Relaxed surfaces of Rh3AlBi2 (P63/mcm)

Miller indices refer to the conventional cell with roughly a = 5.6 Å, c = 9.0 Å. A slab's termination, or an adsorbate's site, needn't be the most stable one. Unless it was free, the lattice is the bulk crystal's, which may come from another functional.

A (20-23) slab (12 Al, 24 Bi and 36 Rh atoms), relaxed in r2SCAN with the first 32 atoms held:
72
Lattice="5.5736 0 0 2.7868 23.0107 0 0 0 26.2712" pbc="T T F"
Rh 2.504 8.686 10.791
Al 5.574 8.686 10.791
Bi 2.787 11.436 10.947
Rh 7.108 20.037 10.981
Rh 4.039 13.833 11.539
Bi 2.787 22.435 11.573
Rh 0.283 2.174 11.729
Al 2.787 2.174 11.729
Bi 5.574 4.924 11.885
Rh 6.826 13.525 11.919
Rh 4.322 7.321 12.476
Bi 5.574 15.923 12.51
Al 2.787 18.673 12.667
Rh 5.291 18.673 12.667
Bi 5.574 21.422 12.823
Rh 1.535 7.013 12.857
Rh 4.039 0.809 13.414
Bi 2.787 9.411 13.448
Rh 3.069 12.161 13.604
Al 5.574 12.161 13.604
Rh 1.252 0.501 13.795
Bi 2.787 14.91 13.761
Bi 5.574 2.899 14.386
Rh 7.108 17.308 14.352
Al 2.787 5.649 14.542
Rh 5.291 5.649 14.542
Bi 5.574 8.398 14.699
Rh 4.322 17 14.733
Rh 6.826 10.796 15.29
Bi 5.574 19.397 15.324
Al 2.787 22.147 15.48
Rh 5.856 22.147 15.48
Bi 2.507 3.113 7.475
Bi 2.867 8.409 7.977
Rh 3.015 5.683 8.109
Al 5.295 5.156 8.386
Bi 3.04 19.481 8.41
Bi 5.087 1.499 8.451
Rh 6.815 10.276 9.124
Rh 2.834 22.028 9.066
Rh 4.338 10.173 9.277
Bi 5.58 12.789 9.434
Al 5.794 21.964 9.44
Rh 2.058 1.23 9.485
Bi 6.084 17.997 9.516
Rh 1.226 3.932 9.767
Rh 3.988 3.457 9.941
Rh 5.68 15.431 9.978
Al 2.592 15.404 10.312
Rh 3.524 17.656 10.466
Bi 2.786 6.018 10.634
Rh 4.355 20.329 10.714
Bi 2.787 1.804 15.637
Rh 4.005 10.505 15.557
Rh 4.836 13.177 15.806
Al 5.768 15.429 15.959
Rh 1.585 4.366 16.331
Rh 2.681 15.402 16.293
Rh 4.347 3.891 16.504
Rh 3.515 6.593 16.786
Al 2.567 8.869 16.832
Bi 2.276 12.836 16.755
Bi 2.78 18.044 16.837
Rh 4.023 20.661 16.994
Rh 7.119 20.558 17.147
Rh 5.526 8.806 17.206
Bi 6.06 6.324 17.82
Al 5.852 2.667 17.885
Bi 5.32 11.352 17.861
Rh 2.558 2.14 18.162
Bi 5.493 22.425 18.294
Bi 3.066 4.71 18.796

A (0001) slab (8 Al, 16 Bi and 24 Rh atoms), relaxed in r2SCAN:
48
Lattice="5.5736 0 0 0 9.6538 0 0 0 32.3429" pbc="T T F"
Bi 5.487 6.214 7.348
Bi 2.701 8.267 7.348
Al 5.55 0.205 9.381
Al 2.763 4.622 9.381
Rh 3.829 6.896 9.403
Rh 1.042 7.585 9.403
Rh 2.998 0.076 9.522
Rh 0.211 4.751 9.522
Rh 1.432 2.309 9.644
Rh 4.219 2.518 9.644
Bi 5.434 6.448 11.607
Bi 2.648 8.032 11.607
Bi 2.877 1.618 11.791
Bi 0.09 3.209 11.791
Rh 5.303 4.848 13.927
Al 2.794 4.9 13.93
Rh 1.453 7.03 13.897
Rh 4.24 7.451 13.897
Al 0.007 9.58 13.93
Rh 2.516 9.633 13.927
Rh 4.416 2.124 13.978
Rh 1.629 2.703 13.978
Bi 2.865 1.611 16.179
Bi 0.078 3.216 16.179
Bi 5.495 6.438 16.163
Bi 2.709 8.043 16.163
Rh 3.058 0.021 18.416
Al 5.566 0.074 18.413
Rh 1.334 2.203 18.446
Rh 4.121 2.624 18.446
Rh 0.271 4.806 18.416
Al 2.78 4.753 18.413
Rh 3.945 6.951 18.365
Rh 1.158 7.529 18.365
Bi 5.484 6.445 20.552
Bi 2.697 8.035 20.552
Bi 2.926 1.622 20.736
Bi 0.139 3.205 20.736
Rh 1.355 7.136 22.699
Rh 4.142 7.345 22.699
Rh 5.363 4.903 22.821
Rh 2.576 9.578 22.821
Rh 4.531 2.069 22.94
Rh 1.745 2.758 22.94
Al 2.811 5.032 22.962
Al 0.024 9.449 22.962
Bi 2.873 1.387 24.995
Bi 0.086 3.44 24.995

A (11-22) slab (10 Al, 20 Bi and 30 Rh atoms), relaxed in r2SCAN with the first 16 atoms held:
60
Lattice="9.6538 0 0 0 10.5364 0 0 0 26.2849" pbc="T T F"
Rh 0 8.16 11.72
Al 0 2.743 11.96
Al 4.827 8.011 11.96
Rh 4.827 2.593 12.2
Rh 2.169 2.08 13.023
Rh 7.485 2.08 13.023
Bi 3.218 4.64 13.142
Bi 6.436 4.64 13.142
Bi 1.609 9.908 13.142
Bi 8.045 9.908 13.142
Rh 2.169 7.199 13.262
Rh 7.485 7.199 13.262
Rh 4.827 6.686 14.085
Al 4.827 1.268 14.325
Al 0 6.537 14.325
Rh 0 1.119 14.565
Al 0 5.658 7.841
Bi 2.902 8.004 7.989
Bi 6.752 8.004 7.989
Bi 1.738 2.645 8.204
Bi 7.916 2.645 8.204
Rh 2.335 5.362 8.474
Rh 7.319 5.362 8.474
Rh 1.917 10.419 8.669
Rh 7.737 10.419 8.669
Rh 4.827 6.923 9.548
Al 0 9.513 9.742
Rh 0 4.061 9.78
Rh 4.827 9.681 9.761
Al 4.827 4.49 9.865
Bi 3.141 0.963 10.7
Bi 6.513 0.963 10.7
Rh 2.636 3.601 10.687
Rh 7.018 3.601 10.687
Bi 1.622 6.167 10.809
Bi 8.031 6.167 10.809
Rh 2.62 8.625 10.804
Rh 7.034 8.625 10.804
Rh 2.62 0.654 15.481
Rh 7.034 0.654 15.481
Bi 1.622 3.112 15.475
Bi 8.031 3.112 15.475
Rh 2.636 5.679 15.598
Rh 7.018 5.679 15.598
Bi 3.141 8.316 15.585
Bi 6.513 8.316 15.585
Al 4.827 4.789 16.42
Rh 0 5.219 16.505
Rh 4.827 10.134 16.524
Al 0 10.302 16.543
Rh 4.827 2.356 16.737
Rh 1.917 9.397 17.616
Rh 7.737 9.397 17.616
Rh 2.335 3.918 17.811
Rh 7.319 3.918 17.811
Bi 1.738 6.634 18.081
Bi 7.916 6.634 18.081
Bi 2.902 1.275 18.296
Bi 6.752 1.275 18.296
Al 0 3.621 18.444

A (11-21) slab (8 Al, 16 Bi and 24 Rh atoms), relaxed in r2SCAN with the first 14 atoms held:
48
Lattice="9.6538 0 0 4.8269 9.3657 0 0 0 25.1024" pbc="T T F"
Bi 3.218 2.61 11.221
Bi 6.436 2.61 11.221
Al 9.654 4.744 11.886
Rh 2.658 0.019 12.021
Rh 6.996 0.019 12.021
Rh 4.827 4.66 12.156
Bi 6.436 6.878 12.551
Bi 12.872 6.878 12.551
Rh 4.827 9.096 12.946
Rh 7.485 4.371 13.081
Rh 11.823 4.371 13.081
Al 9.654 9.012 13.216
Bi 1.609 1.781 13.881
Bi 8.045 1.781 13.881
Bi 2.273 4.207 7.889
Bi 4.94 9.022 7.955
Bi 7.971 3.907 8.231
Rh 6.364 6.43 8.194
Al 4.07 1.838 8.339
Rh 3.533 6.684 8.263
Rh 2.089 0.893 9.389
Rh 7.736 1.132 9.371
Rh 9.676 5.831 9.572
Rh 10.069 3.115 9.73
Al 4.849 5.43 9.727
Bi 7.959 7.84 9.727
Bi 11.406 7.974 9.672
Rh 4.845 0.629 10.274
Rh 7.171 5.12 10.52
Rh 12.117 5.108 10.472
Al 9.654 0.867 10.788
Al 4.827 3.523 14.315
Rh 7.19 8.648 14.631
Rh 12.137 8.636 14.582
Rh 9.636 3.761 14.828
Rh 4.412 1.275 15.373
Bi 7.901 5.782 15.43
Bi 11.349 5.916 15.375
Al 4.805 8.326 15.375
Rh 9.631 7.925 15.531
Rh 6.745 3.259 15.732
Rh 2.738 3.498 15.713
Al 10.41 2.552 16.763
Rh 6.121 7.072 16.839
Bi 6.51 0.484 16.871
Rh 12.943 7.326 16.909
Bi 4.713 4.734 17.147
Bi 2.554 0.183 17.213
